Relaxed structures: Fm-3m LaH2(110) on P21/c La2SiO5(010)

8 cells of LaH2(110) on 3 of La2SiO5(010), with [3-3-2] along [10-1]; the film is strained by +2.1% and +0.3% in the plane and −0.5% along its normal. The learned potential PET-MAD placed the film on the substrate, for up to three pairs of terminations. DFT then relaxed up to 6 Å on each side of the interface, with the rest of the substrate held and the rest of the film rigid, and the same atoms of each slab alone.

The interface (96 H, 108 La, 150 O and 30 Si atoms), relaxed in r2SCAN+rVV10:
384
Lattice="-9.9737 8.7938 0 -11.0614 -8.7938 0 0 0 43.2" pbc="T T F"
O -11.342 -5.055 6.556
O -14.304 3.738 6.556
O -7.292 3.738 6.556
O -11.243 -7.716 7.343
O -14.205 1.078 7.343
O -7.194 1.078 7.343
O -17.047 -0.986 7.352
O -10.035 -0.985 7.352
O -3.023 -0.985 7.352
La -19.175 -0.16 7.399
La -12.163 -0.16 7.399
La -5.152 -0.16 7.399
La -17.155 -3.314 7.603
La -10.143 -3.314 7.603
La -13.105 5.48 7.603
Si -11.441 -6.148 7.71
Si -14.403 2.646 7.71
Si -7.391 2.646 7.71
O -12.309 -2.496 7.788
O -5.297 -2.496 7.788
O -8.259 6.298 7.788
O -14.807 -3.371 8.14
O -7.795 -3.371 8.14
O -10.758 5.423 8.14
O -12.781 -6.171 8.709
O -15.743 2.623 8.709
O -8.732 2.623 8.709
O -10.255 -5.662 8.768
O -13.217 3.132 8.768
O -6.206 3.132 8.768
Si -13.518 -2.683 8.857
Si -6.507 -2.683 8.857
Si -9.469 6.111 8.857
La -15.876 0.142 9.035
La -8.865 0.142 9.035
La -1.853 0.142 9.035
O -18.239 0.94 9.156
O -11.228 0.94 9.156
O -4.216 0.94 9.156
O -13.724 -1.091 9.27
O -6.712 -1.091 9.27
O -9.674 7.703 9.27
La -7.965 -5.401 9.549
La -10.927 3.392 9.549
La -3.915 3.392 9.549
O -13.166 -3.58 10.158
O -6.154 -3.58 10.158
O -16.744 -3.54 10.193
O -9.732 -3.54 10.193
O -9.116 5.214 10.158
O -12.694 5.254 10.193
La -11.536 -5.396 10.915
La -14.498 3.397 10.915
La -7.487 3.397 10.915
O -11.727 -7.795 11.077
O -17.125 -1.027 11.052
O -10.114 -1.027 11.052
O -3.102 -1.027 11.052
La -19.46 0.075 11.1
La -12.448 0.075 11.1
La -5.437 0.075 11.1
O -14.689 0.999 11.077
O -7.677 0.999 11.077
O -9.344 -6.223 11.528
Si -16.951 -2.59 11.473
Si -9.94 -2.59 11.473
O -12.306 2.571 11.528
O -5.294 2.571 11.528
Si -12.902 6.204 11.473
O -13.881 -5.602 11.792
O -16.843 3.191 11.792
O -9.831 3.191 11.792
O -11.192 -3.204 12.332
O -4.18 -3.204 12.332
O -7.142 5.589 12.332
Si -8.147 -6.167 12.636
O -15.725 -2.575 12.582
O -8.713 -2.575 12.582
Si -11.109 2.627 12.636
Si -4.097 2.627 12.636
O -11.675 6.219 12.582
O -13.364 -0.994 12.999
O -6.352 -0.994 12.999
La -15.629 -0.101 12.986
La -8.617 -0.101 12.986
La -1.605 -0.101 12.986
O -17.923 1.05 13.045
O -10.912 1.05 13.045
O -3.9 1.05 13.045
O -9.314 7.8 12.999
La -13.528 -3.422 13.206
La -6.516 -3.422 13.206
La -9.478 5.372 13.206
O -11.891 -5.212 13.946
O -8.385 -5.212 13.907
O -14.853 3.582 13.946
O -11.347 3.582 13.907
O -7.841 3.582 13.946
O -4.335 3.582 13.907
La -17.033 -3.422 14.647
La -10.022 -3.422 14.647
La -12.984 5.372 14.647
O -11.456 -7.744 14.808
O -14.418 1.05 14.808
O -7.406 1.05 14.808
O -16.87 -0.994 14.853
O -9.858 -0.994 14.853
O -2.846 -0.994 14.853
La -19.135 -0.101 14.867
La -12.123 -0.101 14.867
La -5.111 -0.101 14.867
Si -11.652 -6.167 15.217
Si -14.614 2.627 15.217
Si -7.603 2.627 15.217
O -12.219 -2.575 15.271
O -5.208 -2.575 15.271
O -8.17 6.218 15.271
O -14.698 -3.204 15.521
O -7.686 -3.204 15.521
O -10.648 5.589 15.521
O -10.387 -5.59 16.082
O -13.349 3.204 16.082
O -6.337 3.204 16.082
O -12.865 -6.218 16.332
O -15.827 2.575 16.332
O -8.816 2.575 16.332
Si -13.432 -2.627 16.387
Si -6.421 -2.627 16.387
Si -9.383 6.167 16.387
La -15.924 0.101 16.737
La -8.912 0.101 16.737
La -1.9 0.101 16.737
O -13.629 -1.05 16.795
O -6.617 -1.05 16.795
O -18.189 0.994 16.75
O -11.177 0.994 16.75
O -4.165 0.994 16.75
O -9.579 7.744 16.795
La -8.051 -5.372 16.956
La -11.013 3.422 16.956
La -4.002 3.422 16.956
O -16.7 -3.582 17.697
O -13.194 -3.582 17.658
O -9.688 -3.582 17.697
O -6.182 -3.582 17.658
O -12.65 5.212 17.697
O -9.144 5.212 17.658
La -11.557 -5.372 18.398
La -14.519 3.422 18.398
La -7.507 3.422 18.398
O -11.721 -7.8 18.604
O -17.135 -1.05 18.559
O -10.123 -1.05 18.559
O -3.111 -1.05 18.559
La -19.43 0.101 18.617
La -12.418 0.101 18.617
La -5.406 0.101 18.617
O -14.683 0.994 18.604
O -7.671 0.994 18.604
O -9.36 -6.218 19.022
Si -16.938 -2.627 18.968
Si -9.926 -2.627 18.968
O -12.322 2.575 19.022
O -5.31 2.575 19.022
Si -12.888 6.167 18.968
O -13.893 -5.59 19.272
O -16.855 3.204 19.272
O -9.843 3.204 19.272
O -11.228 -3.171 19.784
O -4.166 -3.246 19.838
O -7.111 5.5 19.862
Si -8.137 -6.198 20.128
O -8.726 -2.58 20.087
O -15.735 -2.526 20.078
Si -4.103 2.62 20.139
Si -11.112 2.651 20.117
O -11.686 6.287 20.074
O -13.401 -0.895 20.531
La -1.596 -0.036 20.496
O -9.275 7.803 20.495
La -13.584 -3.429 20.595
O -6.328 -1.008 20.58
La -15.617 -0.051 20.591
La -8.551 -0.071 20.628
O -17.921 1.029 20.552
O -3.906 1.063 20.58
La -6.524 -3.396 20.732
O -10.902 1.137 20.68
La -9.501 5.484 20.667
O -11.801 -5.284 21.273
O -4.355 3.645 21.337
O -11.382 3.718 21.292
O -8.332 -5.25 21.41
O -14.972 3.719 21.808
La -10.105 -3.431 22.016
O -7.114 1.313 22.046
O -8.404 3.591 22.15
La -13.069 5.511 22.137
La -17.047 -3.396 22.162
O -11.264 -7.746 22.318
O -16.732 -1.029 22.443
O -2.891 -0.877 22.396
O -9.918 -0.996 22.463
La -19.029 -0.156 22.515
La -12.167 -0.099 22.481
Si -11.578 -6.142 22.632
O -12.321 -2.609 22.554
La -5.169 -0.011 22.61
O -14.335 1.238 22.599
O -10.738 5.898 22.802
O -7.762 -3.183 22.881
O -8.194 6.256 22.913
O -14.806 -3.248 22.971
Si -7.459 2.571 23.021
O -5.269 -2.472 23.063
Si -14.435 2.833 23.058
O -10.333 -5.455 23.442
O -12.944 -6.305 23.507
La -10.502 3.242 23.502
O -6.127 3.33 23.591
O -13.046 3.518 23.584
Si -13.479 -2.683 23.701
Si -6.687 -2.47 23.904
Si -9.526 6.16 23.898
La -7.958 -5.516 23.976
O -17.775 1.091 23.96
O -7.037 -0.902 24.098
La -1.772 0.155 24.116
O -11.086 1.148 24.203
O -13.6 -1.175 24.28
O -8.329 1.996 24.301
O -15.496 2.77 24.327
La -14.891 -5.415 24.478
La -15.66 0.25 24.461
O -9.626 7.69 24.499
La -9.3 -0.26 24.645
O -3.951 0.959 24.565
O -13.145 -3.743 24.86
O -9.67 4.919 24.902
O -6.787 -3.408 25.237
H -10.484 -1.649 26.442
H -2.033 -1.142 26.424
H -12.353 -7.503 26.461
H -7.705 -5.64 26.476
H -15.291 -3.525 26.588
H -4.995 2.662 26.636
La -15.177 3.999 26.567
H -14.744 -0.678 26.687
H -9.622 1.033 26.741
La -7.382 1.954 26.728
H -13.688 2.076 26.661
La -12.963 -2.498 26.795
La -11.329 2.822 26.832
H -12.872 4.655 26.777
La -9.013 -3.585 26.911
H -5.966 -0.001 26.887
H -18.36 0.208 26.854
H -8.068 6.448 26.919
La -9.543 8.26 26.893
H -11.262 -4.228 26.987
La -16.898 -1.637 27.05
La -3.702 0.627 26.955
H -9.085 3.439 27.118
H -6.936 -3.878 28.075
H -15.613 2.677 28.548
La -11.846 -5.893 28.594
H -4.739 -3.378 28.577
H -7.822 0.514 28.64
La -14.129 0.736 28.634
La -17.925 1.774 28.593
La -12.446 6.155 28.647
H -10.282 -7.765 28.667
H -9.49 -5.067 28.676
H -13.367 -3.974 28.65
H -8.676 -2.246 28.745
La -6.35 -1.462 28.706
H -12.483 -1.088 28.725
La -10.133 -0.35 28.686
H -16.415 -0.091 28.723
H -11.758 1.492 28.655
H -3.082 2.099 28.715
H -6.948 3.199 28.684
La -4.619 3.979 28.686
H -10.912 4.258 28.656
H -10.105 6.922 28.72
H -17.293 -3.008 28.843
H -4.026 -0.794 28.811
La -8.559 5.023 28.762
H -7.543 -5.604 30.627
H -11.437 -4.539 30.623
H -18.361 0.464 30.649
La -15.16 4.009 30.643
H -12.257 -7.247 30.651
La -9.123 -3.683 30.712
H -15.28 -3.419 30.684
H -6.753 -2.884 30.686
La -12.963 -2.575 30.656
H -10.625 -1.751 30.671
La -16.836 -1.486 30.695
H -2.007 -1.241 30.664
H -14.492 -0.65 30.674
H -5.885 -0.139 30.659
La -3.522 0.694 30.692
H -9.753 0.99 30.681
La -7.399 1.796 30.678
H -13.657 2.078 30.651
H -5.062 2.621 30.695
La -11.316 2.902 30.684
H -8.971 3.675 30.73
H -12.848 4.84 30.65
H -8.109 6.487 30.708
La -9.652 8.402 30.669
H -10.312 -7.824 32.641
La -11.841 -5.888 32.645
H -9.502 -5.051 32.64
H -13.378 -3.952 32.64
H -4.781 -3.427 32.641
H -17.254 -2.853 32.64
H -8.657 -2.327 32.641
La -6.311 -1.491 32.645
H -12.534 -1.228 32.641
H -3.971 -0.654 32.64
La -10.187 -0.392 32.645
H -16.41 -0.129 32.641
H -7.847 0.445 32.64
La -14.063 0.707 32.645
H -11.724 1.544 32.64
La -17.939 1.806 32.645
H -3.127 2.07 32.641
H -15.6 2.643 32.64
H -7.003 3.169 32.641
La -4.656 4.005 32.645
H -10.879 4.268 32.641
La -8.532 5.104 32.645
La -12.408 6.203 32.645
H -10.069 7.04 32.64
H -12.286 -7.295 34.624
H -7.534 -5.574 34.624
H -11.41 -4.475 34.624
H -15.286 -3.376 34.624
H -6.755 -2.898 34.624
H -10.631 -1.798 34.624
H -2.004 -1.177 34.624
H -14.507 -0.699 34.624
H -5.88 -0.078 34.624
H -18.384 0.4 34.624
H -9.756 1.021 34.624
H -13.632 2.121 34.624
H -5.101 2.599 34.624
H -8.977 3.698 34.624
H -12.853 4.797 34.624
H -8.101 6.518 34.624
La -9.079 -3.688 34.682
La -12.955 -2.588 34.682
La -16.832 -1.489 34.682
La -3.549 0.709 34.682
La -7.425 1.809 34.682
La -11.301 2.908 34.682
La -15.177 4.007 34.682
La -9.646 8.404 34.682
La -11.838 -5.884 36.389
La -6.307 -1.487 36.389
La -10.183 -0.388 36.389
La -14.06 0.712 36.389
La -17.936 1.811 36.389
La -4.653 4.009 36.389
La -8.529 5.108 36.389
La -12.405 6.208 36.389
H -10.268 -7.703 36.627
H -9.542 -5.171 36.624
H -13.418 -4.072 36.624
H -4.737 -3.306 36.627
H -17.294 -2.973 36.624
H -8.613 -2.207 36.627
H -12.489 -1.107 36.627
H -4.011 -0.775 36.624
H -16.365 -0.008 36.627
H -7.887 0.325 36.624
H -11.763 1.424 36.624
H -3.082 2.19 36.627
H -15.639 2.523 36.624
H -6.958 3.29 36.627
H -10.835 4.389 36.627
H -10.108 6.92 36.624

The strained slab of Fm-3m LaH2(110) alone (96 H and 48 La atoms), relaxed in r2SCAN+rVV10:
144
Lattice="-9.9737 8.7938 0 -11.0614 -8.7938 0 0 0 23.04" pbc="T T F"
H -12.272 -7.331 6.582
H -7.472 -5.485 6.582
H -11.348 -4.386 6.581
H -15.224 -3.287 6.581
H -6.742 -2.934 6.583
H -10.618 -1.835 6.582
H -1.941 -1.088 6.581
H -14.494 -0.735 6.582
H -5.817 0.011 6.582
H -18.37 0.364 6.582
H -9.694 1.11 6.581
H -13.569 2.209 6.581
H -5.087 2.562 6.583
H -8.963 3.662 6.582
H -12.839 4.761 6.582
H -8.039 6.606 6.581
La -9.045 -3.659 6.744
La -12.921 -2.56 6.744
La -16.797 -1.461 6.744
La -3.515 0.738 6.744
La -7.391 1.837 6.744
La -11.267 2.936 6.744
La -15.143 4.035 6.744
La -9.612 8.432 6.744
H -10.267 -7.757 8.539
La -11.812 -5.858 8.517
H -9.481 -5.057 8.539
H -13.357 -3.958 8.539
H -4.736 -3.36 8.539
H -17.234 -2.859 8.539
H -8.612 -2.261 8.539
La -6.281 -1.461 8.518
H -12.488 -1.162 8.539
H -3.951 -0.66 8.539
La -10.157 -0.362 8.517
H -16.364 -0.063 8.539
H -7.827 0.439 8.539
La -14.033 0.738 8.517
H -11.703 1.538 8.539
La -17.909 1.837 8.518
H -3.081 2.136 8.539
H -15.579 2.638 8.539
H -6.957 3.235 8.539
La -4.626 4.035 8.518
H -10.834 4.334 8.539
La -8.502 5.135 8.517
La -12.379 6.234 8.517
H -10.048 7.034 8.539
H -12.237 -7.224 10.536
H -7.51 -5.593 10.536
H -11.386 -4.494 10.536
La -9.046 -3.661 10.54
H -15.262 -3.394 10.536
H -6.706 -2.827 10.536
La -12.922 -2.561 10.54
H -10.582 -1.728 10.536
La -16.798 -1.462 10.54
H -1.979 -1.196 10.536
H -14.458 -0.629 10.536
H -5.855 -0.097 10.536
H -18.334 0.47 10.536
La -3.515 0.736 10.54
H -9.731 1.003 10.536
La -7.391 1.835 10.54
H -13.607 2.102 10.536
H -5.051 2.669 10.536
La -11.267 2.935 10.54
H -8.927 3.768 10.536
La -15.143 4.034 10.54
H -12.803 4.867 10.536
H -8.077 6.499 10.536
La -9.613 8.431 10.54
H -10.279 -7.796 12.508
La -11.808 -5.861 12.512
H -9.469 -5.024 12.508
H -13.345 -3.924 12.508
H -4.748 -3.399 12.508
H -17.221 -2.825 12.508
H -8.625 -2.3 12.508
La -6.278 -1.464 12.512
H -12.501 -1.2 12.508
H -3.939 -0.627 12.508
La -10.154 -0.365 12.512
H -16.377 -0.101 12.508
H -7.815 0.472 12.508
La -14.03 0.735 12.512
H -11.691 1.572 12.508
La -17.906 1.834 12.512
H -3.094 2.097 12.508
H -15.567 2.671 12.508
H -6.97 3.196 12.508
La -4.623 4.032 12.512
H -10.846 4.296 12.508
La -8.499 5.132 12.512
La -12.375 6.231 12.512
H -10.036 7.068 12.508
H -12.253 -7.267 14.492
H -7.501 -5.546 14.492
H -11.377 -4.447 14.492
La -9.046 -3.66 14.55
H -15.253 -3.348 14.492
H -6.722 -2.87 14.492
La -12.923 -2.561 14.55
H -10.598 -1.771 14.492
La -16.799 -1.461 14.55
H -1.971 -1.149 14.492
H -14.475 -0.672 14.492
H -5.847 -0.05 14.492
H -18.351 0.428 14.492
La -3.516 0.737 14.55
H -9.723 1.049 14.492
La -7.392 1.836 14.55
H -13.599 2.148 14.492
H -5.068 2.626 14.492
La -11.268 2.936 14.55
H -8.944 3.725 14.492
La -15.144 4.035 14.55
H -12.82 4.825 14.492
H -8.068 6.545 14.492
La -9.613 8.432 14.55
La -11.805 -5.856 16.257
La -6.274 -1.459 16.257
La -10.151 -0.36 16.257
La -14.027 0.739 16.257
La -17.903 1.838 16.257
La -4.62 4.037 16.257
La -8.496 5.136 16.257
La -12.372 6.235 16.257
H -10.235 -7.675 16.494
H -9.509 -5.144 16.492
H -13.385 -4.045 16.492
H -4.704 -3.278 16.494
H -17.261 -2.945 16.492
H -8.58 -2.179 16.494
H -12.456 -1.08 16.494
H -3.978 -0.747 16.492
H -16.332 0.019 16.494
H -7.854 0.352 16.492
H -11.73 1.452 16.492
H -3.05 2.218 16.494
H -15.606 2.551 16.492
H -6.926 3.317 16.494
H -10.802 4.416 16.494
H -10.076 6.948 16.492
